Relaxed surfaces of BiOBr (P4/nmm)

Miller indices refer to the conventional cell with roughly a = 3.9 Å, c = 8.2 Å. A slab's termination, or an adsorbate's site, needn't be the most stable one. Unless it was free, the lattice is the bulk crystal's, which may come from another functional.

A (001) slab (4 Bi, 4 Br and 4 O atoms), relaxed in r2SCAN+rVV10:
12
Lattice="3.9193 0 0 0 3.9193 0 0 0 28.3493" pbc="T T F"
Br 2.939 2.939 7.255
Bi 0.98 0.98 8.836
O 2.939 0.98 10.08
O 0.98 2.939 10.08
Bi 2.939 2.939 11.326
Br 0.98 0.98 12.88
Br 2.939 2.939 15.47
Bi 0.98 0.98 17.024
O 2.939 0.98 18.269
O 0.98 2.939 18.269
Bi 2.939 2.939 19.513
Br 0.98 0.98 21.095

A (001) slab (6 Bi, 6 Br and 6 O atoms), relaxed in r2SCAN+rVV10 with the first 6 atoms held:
18
Lattice="3.9193 0 0 0 3.9193 0 0 0 36.6236" pbc="T T F"
Br 2.939 2.939 15.504
Bi 0.98 0.98 17.066
O 2.939 0.98 18.312
O 0.98 2.939 18.312
Bi 2.939 2.939 19.558
Br 0.98 0.98 21.119
Br 2.939 2.939 7.255
Bi 0.98 0.98 8.836
O 2.939 0.98 10.08
O 0.98 2.939 10.08
Bi 2.939 2.939 11.326
Br 0.98 0.98 12.88
Br 2.939 2.939 23.744
Bi 0.98 0.98 25.298
O 2.939 0.98 26.543
O 0.98 2.939 26.543
Bi 2.939 2.939 27.788
Br 0.98 0.98 29.369
